Relaxed surfaces of RuCuTi2 (P4/mmm)

Miller indices refer to the conventional cell with roughly a = 4.3 Å, c = 3.1 Å. A slab's termination, or an adsorbate's site, needn't be the most stable one. Unless it was free, the lattice is the bulk crystal's, which may come from another functional.

A (100) slab (2 Cu, 2 Ru and 4 Ti atoms), relaxed in RPBE with the first 4 atoms held:
8
Lattice="3.1038 0 0 0 4.3892 0 0 0 21.2838" pbc="T T F"
Ti 1.552 0 9.545
Cu 0 2.195 9.545
Ru 0 0 11.739
Ti 1.552 2.195 11.739
Ti 1.552 2.195 7.288
Ru 0 0 7.57
Ti 1.552 0 13.827
Cu 0 2.195 13.854

A (100) slab (2 Cu, 2 Ru and 4 Ti atoms), relaxed in RPBE with the first 4 atoms held:
8
Lattice="3.1038 0 0 0 4.3892 0 0 0 21.2838" pbc="T T F"
Ti 1.552 2.195 6.038
Ru 0 0 6.32
Ti 1.552 0 8.295
Cu 0 2.195 8.295
Ti 1.552 2.195 10.498
Ru 0 0 10.637
Cu 0 2.195 12.614
Ti 1.552 0 12.691

A (100) slab (2 Cu, 2 Ru and 4 Ti atoms), relaxed in RPBE with the first 4 atoms held:
8
Lattice="3.1038 0 0 0 4.3892 0 0 0 21.2838" pbc="T T F"
Ti 1.552 0 6.206
Cu 0 2.195 6.18
Ru 0 0 8.295
Ti 1.552 2.195 8.295
Ti 1.552 0 10.541
Cu 0 2.195 10.537
Ru 0 0 12.507
Ti 1.552 2.195 12.793

A (100) slab with CO added as an adsorbate (1 C, 4 Cu, 1 O, 4 Ru and 8 Ti atoms), relaxed in RPBE with the first 8 atoms held:
18
Lattice="3.1038 4.3892 0 -3.1038 4.3892 0 0 0 21.2838" pbc="T T F"
Ti -1.552 2.195 6.038
Ti 1.552 2.195 6.038
Ru 0 0 6.32
Ru 0 4.389 6.32
Cu 0 2.195 8.295
Ti -1.552 4.389 8.295
Ti 1.552 4.389 8.295
Cu 0 6.584 8.295
Ti 1.552 2.21 10.431
Ru 0 0.037 10.543
Ru 0 4.426 10.543
Ti -1.552 2.205 10.574
Cu 0.31 2.298 12.61
Ti -1.552 4.212 12.646
Cu -0.31 6.687 12.61
Ti 1.552 4.59 12.784
C -1.552 2.361 13.523
O 1.552 5.705 14.365

A (100) slab with CO added as an adsorbate (1 C, 4 Cu, 1 O, 4 Ru and 8 Ti atoms), relaxed in RPBE with the first 8 atoms held:
18
Lattice="3.1038 4.3892 0 -3.1038 4.3892 0 0 0 21.2838" pbc="T T F"
Ti -1.552 2.195 6.038
Ti 1.552 2.195 6.038
Ru 0 0 6.32
Ru 0 4.389 6.32
Cu 0 2.195 8.295
Ti -1.552 4.389 8.295
Ti 1.552 4.389 8.295
Cu 0 6.584 8.295
Ti 1.554 2.202 10.492
Ru -3.095 4.389 10.525
Ru 0.01 4.389 10.531
Ti 1.554 6.576 10.492
Cu 0.005 2.263 12.534
Cu 0.005 6.515 12.534
Ti -1.728 4.389 12.712
Ti 1.628 4.389 12.894
C -2.977 4.389 14.244
O 2.124 4.389 14.853

A (100) slab with CO added as an adsorbate (1 C, 4 Cu, 1 O, 4 Ru and 8 Ti atoms), relaxed in RPBE with the first 8 atoms held:
18
Lattice="3.1038 4.3892 0 -3.1038 4.3892 0 0 0 21.2838" pbc="T T F"
Cu 0 2.195 6.18
Ti -1.552 4.389 6.206
Ti 1.552 4.389 6.206
Cu 0 6.584 6.18
Ru 0 0 8.295
Ti -1.552 2.195 8.295
Ti 1.552 2.195 8.295
Ru 0 4.389 8.295
Ti -1.476 4.387 10.504
Ti 1.477 4.392 10.505
Cu 0.007 2.074 10.595
Cu -0.007 6.703 10.595
Ru -0.001 4.392 12.499
Ru 0 0.001 12.681
Ti -1.551 2.195 12.796
Ti 1.55 2.196 12.798
C -0.001 8.764 14.575
O -0.002 8.754 15.749
